Relaxed surfaces of CoSi4 (P-3m1)

Miller indices refer to the conventional cell with roughly a = 3.8 Å, c = 11.7 Å. A slab's termination, or an adsorbate's site, needn't be the most stable one. Unless it was free, the lattice is the bulk crystal's, which may come from another functional.

A (0001) slab (2 Co and 8 Si atoms), relaxed in r2SCAN with the first 6 atoms held:
10
Lattice="3.7799 0 0 -1.8899 3.2735 0 0 0 23.7284" pbc="T T F"
Si 0 0 9.754
Co 0 2.182 10.289
Si 1.89 1.091 11.12
Si 0 2.182 12.608
Co 1.89 1.091 13.44
Si 0 0 13.975
Si 0 0 7.13
Si 0 2.182 8.021
Si 1.89 1.091 15.708
Si 0 0 16.598

A (0001) slab (2 Co and 8 Si atoms), relaxed in r2SCAN with the first 6 atoms held:
10
Lattice="3.7799 0 0 -1.8899 3.2735 0 0 0 23.7284" pbc="T T F"
Si 0 0 5.88
Si 0 2.182 6.771
Si 0 0 8.504
Co 0 2.182 9.039
Si 1.89 1.091 9.87
Si 0 2.182 11.358
Co 1.89 1.091 12.142
Si 0 0 12.836
Si 1.89 1.091 14.441
Si 0 0 15.403

A (0001) slab with H added as an adsorbate (6 Co, 1 H and 24 Si atoms), relaxed in r2SCAN with the first 18 atoms held:
31
Lattice="0 6.5469 0 -5.6698 3.2735 0 0 0 23.7284" pbc="T T F"
Si 0 0 5.88
Si -1.89 3.273 5.88
Si -3.78 6.547 5.88
Si -3.78 2.182 6.771
Si 0 2.182 6.771
Si -1.89 5.456 6.771
Si 0 0 8.504
Si -1.89 3.273 8.504
Si -3.78 6.547 8.504
Co -3.78 2.182 9.039
Co 0 2.182 9.039
Co -1.89 5.456 9.039
Si -1.89 1.091 9.87
Si -3.78 4.365 9.87
Si 0 4.365 9.87
Si -3.78 2.182 11.358
Si 0 2.182 11.358
Si -1.89 5.456 11.358
Co -3.78 4.374 12.176
Co -5.662 7.634 12.176
Co -1.898 7.634 12.176
Si -3.78 6.547 12.659
Si 0 0 12.875
Si -1.89 3.273 12.875
Si -1.889 1.092 14.482
Si -3.78 4.363 14.482
Si -0.001 4.365 14.482
Si 0 0 15.444
Si -1.89 3.273 15.444
Si -3.78 6.547 15.426
H -3.78 6.547 16.919

A (0001) slab with S added as an adsorbate (6 Co, 1 S and 24 Si atoms), relaxed in r2SCAN with the first 18 atoms held:
31
Lattice="0 6.5469 0 -5.6698 3.2735 0 0 0 23.7284" pbc="T T F"
Si 0 0 5.88
Si -1.89 3.273 5.88
Si -3.78 6.547 5.88
Si -3.78 2.182 6.771
Si 0 2.182 6.771
Si -1.89 5.456 6.771
Si 0 0 8.504
Si -1.89 3.273 8.504
Si -3.78 6.547 8.504
Co -3.78 2.182 9.039
Co 0 2.182 9.039
Co -1.89 5.456 9.039
Si -1.89 1.091 9.87
Si -3.78 4.365 9.87
Si 0 4.365 9.87
Si -3.78 2.182 11.358
Si 0 2.182 11.358
Si -1.89 5.456 11.358
Co -1.876 1.083 12.162
Co -3.794 4.356 12.162
Co 0 4.381 12.162
Si 0 0 12.715
Si -1.89 3.273 12.87
Si -3.78 6.547 12.87
Si -1.881 1.086 14.475
Si -3.788 4.36 14.475
Si 0 4.374 14.475
Si -1.89 3.273 15.413
Si -3.78 6.547 15.413
Si 0 0 15.561
S 0 0 17.551

A (0001) slab with S added as an adsorbate (6 Co, 1 S and 24 Si atoms), relaxed in r2SCAN with the first 18 atoms held:
31
Lattice="0 6.5469 0 -5.6698 3.2735 0 0 0 23.7284" pbc="T T F"
Si 0 0 5.88
Si -1.89 3.273 5.88
Si -3.78 6.547 5.88
Si -3.78 2.182 6.771
Si 0 2.182 6.771
Si -1.89 5.456 6.771
Si 0 0 8.504
Si -1.89 3.273 8.504
Si -3.78 6.547 8.504
Co -3.78 2.182 9.039
Co 0 2.182 9.039
Co -1.89 5.456 9.039
Si -1.89 1.091 9.87
Si -3.78 4.365 9.87
Si 0 4.365 9.87
Si -3.78 2.182 11.358
Si 0 2.182 11.358
Si -1.89 5.456 11.358
Co -1.891 1.092 12.089
Co -0.018 4.337 12.261
Co -3.765 4.394 12.261
Si -1.91 3.254 12.746
Si -3.773 6.574 12.746
Si -5.664 3.27 12.866
Si -1.876 1.083 14.275
Si -0.076 4.327 14.651
Si -3.786 4.449 14.651
Si -0.074 0.043 15.378
Si -2.078 3.058 15.545
Si -3.687 6.818 15.545
S -2.999 1.731 17.122

A (0001) slab (6 Co and 24 Si atoms), relaxed in r2SCAN with the first 18 atoms held:
30
Lattice="0 6.5469 0 -5.6698 3.2735 0 0 0 23.7284" pbc="T T F"
Si 0 0 5.88
Si -1.89 3.273 5.88
Si -3.78 6.547 5.88
Si -3.78 2.182 6.771
Si 0 2.182 6.771
Si -1.89 5.456 6.771
Si 0 0 8.504
Si -1.89 3.273 8.504
Si -3.78 6.547 8.504
Co -3.78 2.182 9.039
Co 0 2.182 9.039
Co -1.89 5.456 9.039
Si -1.89 1.091 9.87
Si -3.78 4.365 9.87
Si 0 4.365 9.87
Si -3.78 2.182 11.358
Si 0 2.182 11.358
Si -1.89 5.456 11.358
Co -1.89 1.091 12.146
Co -3.78 4.364 12.146
Co 0 4.365 12.146
Si 0 0 12.849
Si -1.89 3.273 12.848
Si -3.78 6.547 12.848
Si -1.89 1.091 14.446
Si -3.78 4.365 14.446
Si 0 4.365 14.446
Si 0 0 15.414
Si -1.89 3.273 15.413
Si -3.78 6.547 15.413

A (0001) slab (6 Co and 24 Si atoms), relaxed in HSE06+D4 with the first 18 atoms held:
30
Lattice="0 6.5469 0 -5.6698 3.2735 0 0 0 23.7284" pbc="T T F"
Si 0 0 5.88
Si -1.89 3.273 5.88
Si -3.78 6.547 5.88
Si -3.78 2.182 6.771
Si 0 2.182 6.771
Si -1.89 5.456 6.771
Si 0 0 8.504
Si -1.89 3.273 8.504
Si -3.78 6.547 8.504
Co -3.78 2.182 9.039
Co 0 2.182 9.039
Co -1.89 5.456 9.039
Si -1.89 1.091 9.87
Si -3.78 4.365 9.87
Si 0 4.365 9.87
Si -3.78 2.182 11.358
Si 0 2.182 11.358
Si -1.89 5.456 11.358
Co -1.89 1.091 12.121
Co -3.78 4.365 12.121
Co 0 4.365 12.121
Si 0 0 12.809
Si -1.89 3.273 12.809
Si -3.78 6.547 12.809
Si -1.89 1.091 14.401
Si -3.78 4.365 14.401
Si 0 4.365 14.401
Si 0 0 15.371
Si -1.89 3.273 15.371
Si -3.78 6.547 15.371

A (0001) slab with H added as an adsorbate (6 Co, 1 H and 24 Si atoms), relaxed in HSE06+D4 with the first 18 atoms held:
31
Lattice="0 6.5469 0 -5.6698 3.2735 0 0 0 23.7284" pbc="T T F"
Si 0 0 5.88
Si -1.89 3.273 5.88
Si -3.78 6.547 5.88
Si -3.78 2.182 6.771
Si 0 2.182 6.771
Si -1.89 5.456 6.771
Si 0 0 8.504
Si -1.89 3.273 8.504
Si -3.78 6.547 8.504
Co -3.78 2.182 9.039
Co 0 2.182 9.039
Co -1.89 5.456 9.039
Si -1.89 1.091 9.87
Si -3.78 4.365 9.87
Si 0 4.365 9.87
Si -3.78 2.182 11.358
Si 0 2.182 11.358
Si -1.89 5.456 11.358
Co -3.78 4.375 12.151
Co -5.66 7.633 12.151
Co -1.899 7.633 12.151
Si -3.78 6.547 12.621
Si 0 0 12.832
Si -1.89 3.273 12.832
Si -3.78 4.369 14.43
Si -5.666 7.636 14.43
Si -1.893 7.636 14.43
Si 0 0 15.399
Si -1.89 3.273 15.399
Si -3.78 6.547 15.37
H -3.78 6.547 16.86

A (0001) slab with S added as an adsorbate (6 Co, 1 S and 24 Si atoms), relaxed in HSE06+D4 with the first 18 atoms held:
31
Lattice="0 6.5469 0 -5.6698 3.2735 0 0 0 23.7284" pbc="T T F"
Si 0 0 5.88
Si -1.89 3.273 5.88
Si -3.78 6.547 5.88
Si -3.78 2.182 6.771
Si 0 2.182 6.771
Si -1.89 5.456 6.771
Si 0 0 8.504
Si -1.89 3.273 8.504
Si -3.78 6.547 8.504
Co -3.78 2.182 9.039
Co 0 2.182 9.039
Co -1.89 5.456 9.039
Si -1.89 1.091 9.87
Si -3.78 4.365 9.87
Si 0 4.365 9.87
Si -3.78 2.182 11.358
Si 0 2.182 11.358
Si -1.89 5.456 11.358
Co -1.868 1.079 12.13
Co -3.802 4.352 12.13
Co 0 4.39 12.13
Si 0 0 12.661
Si -1.89 3.273 12.817
Si -3.78 6.547 12.817
Si -1.882 1.087 14.419
Si -3.788 4.36 14.419
Si 0 4.374 14.419
Si -1.89 3.273 15.343
Si -3.78 6.547 15.343
Si 0 0 15.498
S 0 0 17.476

A (0001) slab with S added as an adsorbate (6 Co, 1 S and 24 Si atoms), relaxed in HSE06+D4 with the first 18 atoms held:
31
Lattice="0 6.5469 0 -5.6698 3.2735 0 0 0 23.7284" pbc="T T F"
Si 0 0 5.88
Si -1.89 3.273 5.88
Si -3.78 6.547 5.88
Si -3.78 2.182 6.771
Si 0 2.182 6.771
Si -1.89 5.456 6.771
Si 0 0 8.504
Si -1.89 3.273 8.504
Si -3.78 6.547 8.504
Co -3.78 2.182 9.039
Co 0 2.182 9.039
Co -1.89 5.456 9.039
Si -1.89 1.091 9.87
Si -3.78 4.365 9.87
Si 0 4.365 9.87
Si -3.78 2.182 11.358
Si 0 2.182 11.358
Si -1.89 5.456 11.358
Co -1.897 1.095 12.052
Co -0.023 4.326 12.237
Co -3.758 4.404 12.237
Si -1.909 3.253 12.673
Si -3.772 6.574 12.673
Si -5.669 3.273 12.792
Si -1.91 1.103 14.207
Si -0.121 4.329 14.605
Si -3.81 4.487 14.605
Si -0.098 0.057 15.269
Si -2.124 3.078 15.467
Si -3.728 6.847 15.467
S -3.004 1.735 17.032
